Relaxed surfaces of CaSc2O4 (Fd-3m)

Miller indices refer to the conventional cell with roughly a = 9.1 Å. A slab's termination, or an adsorbate's site, needn't be the most stable one. Unless it was free, the lattice is the bulk crystal's, which may come from another functional.

A (100) slab (12 Ca, 48 O and 24 Sc atoms), relaxed in PBEsol with the first 30 atoms held:
84
Lattice="6.3786 0 0 0 12.7573 0 0 0 28.5511" pbc="T T F"
Ca 3.189 1.595 12.02
Ca 3.189 7.973 12.02
O 0 3.395 13.002
O 0 6.173 13.002
O 0 9.774 13.002
O 0 12.551 13.002
Sc 1.595 4.784 13.148
Sc 4.784 4.784 13.148
Sc 1.595 11.163 13.148
Sc 4.784 11.163 13.148
O 3.189 3.395 13.293
O 3.189 6.173 13.293
O 3.189 9.774 13.293
O 3.189 12.551 13.293
Ca 0 1.595 14.276
Ca 0 7.973 14.276
O 1.8 4.784 15.258
O 4.578 4.784 15.258
O 1.8 11.163 15.258
O 4.578 11.163 15.258
Sc 3.189 0 15.403
Sc 3.189 3.189 15.403
Sc 3.189 6.379 15.403
Sc 3.189 9.568 15.403
O 1.8 1.595 15.549
O 4.578 1.595 15.549
O 1.8 7.973 15.549
O 4.578 7.973 15.549
Ca 0 4.784 16.531
Ca 0 11.163 16.531
Ca 1.147 11.163 8.079
O 2.902 0.086 8.447
O 2.902 9.482 8.447
O 3.167 2.795 8.638
O 3.167 6.773 8.638
O 6.308 0.099 8.771
Sc 4.718 1.54 8.775
Sc 1.579 1.622 8.788
O 6.278 2.827 8.805
O 6.278 6.74 8.805
Sc 1.579 7.946 8.788
Sc 4.718 8.028 8.775
O 6.308 9.469 8.771
Ca 3.186 4.784 9.572
Ca 3.451 11.163 9.753
O 4.964 1.507 10.764
O 1.357 1.596 10.794
Sc 6.343 3.234 10.834
Sc 6.343 6.334 10.834
O 1.357 7.972 10.794
O 4.964 8.061 10.764
Sc 0.031 9.584 10.912
O 1.454 11.163 10.935
Sc 0.031 12.741 10.912
O 1.372 4.784 10.989
O 4.94 4.784 11.025
O 5.069 11.163 11.11
O 3.188 0.146 17.497
O 3.188 9.422 17.498
Sc 1.619 1.552 17.636
Sc 4.759 1.552 17.636
O 3.189 2.903 17.597
O 3.189 6.665 17.597
Sc 1.619 8.016 17.636
Sc 4.759 8.016 17.636
O -0.001 2.949 17.718
O -0.001 6.619 17.718
O 0 0.186 17.816
O 0 9.382 17.816
Ca 3.189 11.163 18.948
Sc -0.001 3.247 19.689
Sc -0.001 6.32 19.689
O 1.398 1.715 19.751
O 4.98 1.714 19.751
O 1.398 7.853 19.751
O 4.98 7.853 19.751
Sc 0 9.622 19.808
Sc 0 12.703 19.808
Ca 3.189 3.178 19.861
Ca 3.189 6.39 19.861
O 1.426 4.784 20.005
O 4.951 4.784 20.005
O 1.28 11.163 19.991
O 5.098 11.163 19.992

A (100) slab (12 Ca, 48 O and 24 Sc atoms), relaxed in PBEsol:
84
Lattice="9.0207 0 0 0 9.0207 0 0 0 28.5511" pbc="T T F"
O 2.091 2.357 8.489
O 4.563 8.905 8.489
O 0.178 4.269 8.581
O 6.475 6.993 8.58
Ca 4.457 2.251 8.656
Ca 2.197 9.011 8.656
O 8.881 0.189 8.778
O 6.793 2.051 8.778
Sc 8.966 2.301 8.78
Sc 2.146 4.502 8.78
O 4.258 4.587 8.778
O 2.396 6.675 8.778
Sc 4.507 6.76 8.78
Sc 6.708 8.961 8.78
Ca 7.837 5.631 9.602
O 6.869 0.134 10.765
O 8.805 2.106 10.765
O 2.341 4.662 10.765
O 4.313 6.599 10.765
Sc 6.714 2.287 10.899
O 4.641 2.434 10.93
Sc 4.493 4.508 10.899
Sc 2.161 6.754 10.899
O 2.013 8.827 10.93
Sc 8.96 8.975 10.899
O 6.596 4.39 11.027
O 0.057 6.872 11.027
Ca 1.089 3.358 12.006
Ca 5.564 7.904 12.006
O 6.553 2.39 12.981
O 4.596 4.346 12.981
O 2.058 6.915 12.981
O 0.101 8.872 12.981
Sc 2.215 0.009 13.084
Sc 4.438 2.232 13.084
Sc 6.718 4.512 13.123
Sc 8.956 6.75 13.123
O 4.306 0.141 13.286
O 2.347 2.1 13.286
O 8.825 4.643 13.273
O 6.849 6.618 13.273
Ca 7.837 1.12 14.248
Ca 3.327 5.631 14.248
O 2.347 0.141 15.21
O 4.306 2.1 15.21
O 6.849 4.643 15.223
O 8.825 6.618 15.223
Sc 4.438 0.009 15.412
Sc 2.215 2.232 15.412
Sc 8.956 4.512 15.373
Sc 6.718 6.75 15.373
O 0.101 2.39 15.515
O 2.058 4.347 15.515
O 4.596 6.915 15.515
O 6.553 8.872 15.515
Ca 5.564 3.358 16.49
Ca 1.089 7.904 16.49
O 0.057 4.39 17.469
O 6.596 6.872 17.469
Sc 8.96 2.287 17.597
O 2.013 2.434 17.566
Sc 2.161 4.508 17.596
Sc 4.493 6.754 17.596
O 4.641 8.827 17.566
Sc 6.714 8.975 17.596
O 8.805 0.134 17.731
O 6.869 2.106 17.731
O 4.313 4.662 17.731
O 2.341 6.599 17.731
Ca 7.837 5.631 18.893
O 6.793 0.189 19.718
O 8.881 2.052 19.718
Sc 6.708 2.301 19.716
Sc 4.507 4.502 19.716
O 2.396 4.587 19.718
O 4.258 6.675 19.718
Sc 2.146 6.76 19.716
Sc 8.966 8.961 19.716
Ca 2.197 2.25 19.84
Ca 4.457 9.011 19.84
O 6.475 4.269 19.915
O 0.178 6.993 19.915
O 4.563 2.357 20.007
O 2.091 8.905 20.007

A (100) slab (6 Ca, 24 O and 12 Sc atoms), relaxed in PBEsol with the first 14 atoms held:
42
Lattice="6.3786 0 0 0 6.3786 0 0 0 27.569" pbc="T T F"
O 1.595 1.8 12.02
O 1.595 4.578 12.02
Sc 0 3.189 12.166
Sc 3.189 3.189 12.166
O 4.784 1.8 12.311
O 4.784 4.578 12.311
Ca 1.595 0 13.293
O 3.395 3.189 14.276
O 6.173 3.189 14.276
Sc 4.784 1.595 14.421
Sc 4.784 4.784 14.421
O 3.395 0 14.567
O 6.173 0 14.567
Ca 1.595 3.189 15.549
O 4.784 1.277 7.645
O 4.784 5.101 7.645
Sc 3.221 0 7.782
Sc 6.346 0 7.782
O 1.595 1.331 7.843
O 1.595 5.047 7.843
Ca 4.784 3.189 8.624
O 0.232 0 9.818
O 2.957 0 9.818
Sc 1.595 1.627 9.839
Sc 1.595 4.752 9.839
O 0.163 3.189 10.106
O 3.026 3.189 10.106
Ca 4.784 0 10.957
Sc 3.219 0 16.616
Sc 6.349 0 16.616
O 4.784 1.363 16.607
O 4.784 5.016 16.607
O 1.595 1.378 16.836
O 1.595 5.001 16.836
Ca 4.784 3.189 17.842
Sc 1.595 1.667 18.802
Sc 1.595 4.711 18.802
O 0.221 0 18.889
O 2.968 0 18.889
O 0.262 3.189 19.036
O 2.927 3.189 19.036
Ca 4.784 0 19.94

A (311) slab (16 Ca, 64 O and 32 Sc atoms), relaxed in PBEsol:
112
Lattice="11.0481 0 0 3.6827 12.2141 0 0 0 25.8994" pbc="T T F"
Sc 6.748 6.273 7.61
O 7.51 4.643 8.131
O 8.285 7.219 8.117
O 10.302 10.06 8.149
O 7.58 1.175 8.161
O 2.879 7.5 8.322
O 1.89 4.432 8.422
O 0.958 1.347 8.456
Ca 9.789 1.834 8.508
Ca 11.794 8.31 8.507
O 3.772 10.534 8.556
Sc 3.406 5.631 8.895
O 5.384 6.69 8.908
Sc 4.39 8.701 8.939
Sc 2.541 2.49 8.951
Sc 11.216 11.596 8.981
Sc 5.393 11.764 9.002
Ca 6.477 2.843 9.073
Sc 9.158 5.567 9.087
Ca 8.492 9.261 9.095
O 3.426 0.673 9.279
O 4.342 3.733 9.45
O 6.259 9.752 9.459
O 10.049 3.817 9.665
O 10.868 6.535 9.66
O 9.343 0.328 10.001
O 12.215 9.818 10.001
Sc 11.889 4.734 10.177
Sc 13.886 10.807 10.458
O 1.928 3.021 10.792
O 2.734 5.656 10.761
O 8.469 5.787 10.91
O 3.962 8.948 10.855
O 4.748 11.649 10.895
O 10.389 11.839 10.851
Ca 4.563 0.289 11.135
O 7.469 2.733 11.109
Ca 6.353 6.422 11.087
O 9.359 8.844 11.163
Sc 3.72 3.895 11.483
Sc 5.704 9.921 11.518
Sc 8.289 0.82 11.691
Sc 9.159 3.869 11.654
Sc 10.135 6.967 11.669
Sc 11.091 9.983 11.704
Ca 0.787 1.417 11.781
O 10.906 5.033 12.038
Ca 2.714 7.517 11.966
O 4.601 2.184 12.287
O 5.396 4.868 12.322
O 12.767 11.141 12.281
O 9.82 2.08 12.412
O 11.702 8.08 12.428
O 6.533 8.192 12.392
O 7.355 10.88 12.36
Sc 6.399 3.073 12.9
Sc 8.332 9.141 12.999
O 7.376 1.334 13.539
O 8.197 4.022 13.507
O 3.029 4.134 13.472
O 4.911 10.134 13.488
O 1.964 1.073 13.619
O 9.335 7.346 13.578
O 10.13 10.03 13.612
Ca 12.017 4.697 13.934
O 3.825 7.182 13.861
Ca 13.944 10.797 14.119
Sc 3.64 2.231 14.195
Sc 4.596 5.247 14.231
Sc 5.571 8.345 14.246
Sc 6.442 11.394 14.209
Sc 9.026 2.293 14.381
Sc 11.011 8.319 14.417
O 5.372 3.37 14.736
Ca 8.378 5.792 14.813
O 7.261 9.482 14.79
Ca 10.168 11.926 14.765
O 4.342 0.376 15.049
O 9.983 0.565 15.004
O 10.769 3.266 15.044
O 6.262 6.427 14.99
O 11.997 6.558 15.138
O 12.803 9.193 15.108
Sc 0.845 1.407 15.441
Sc 2.841 7.48 15.723
O 2.516 2.397 15.898
O 5.388 11.886 15.899
O 3.862 5.679 16.239
O 4.682 8.397 16.234
O 8.472 2.462 16.44
O 10.389 8.481 16.449
O 11.305 11.541 16.621
Ca 6.239 2.954 16.805
Sc 5.572 6.647 16.813
Ca 8.254 9.371 16.827
Sc 9.337 0.45 16.898
Sc 3.514 0.618 16.918
Sc 12.19 9.724 16.949
Sc 10.341 3.513 16.96
O 9.347 5.524 16.991
Sc 11.325 6.583 17.004
O 10.959 1.68 17.343
Ca 2.937 3.904 17.392
Ca 4.942 10.38 17.392
O 13.773 10.868 17.443
O 12.841 7.782 17.478
O 11.852 4.714 17.578
O 7.15 11.039 17.739
O 4.429 2.154 17.751
O 6.445 4.995 17.782
O 7.221 7.572 17.769
Sc 7.983 5.941 18.289
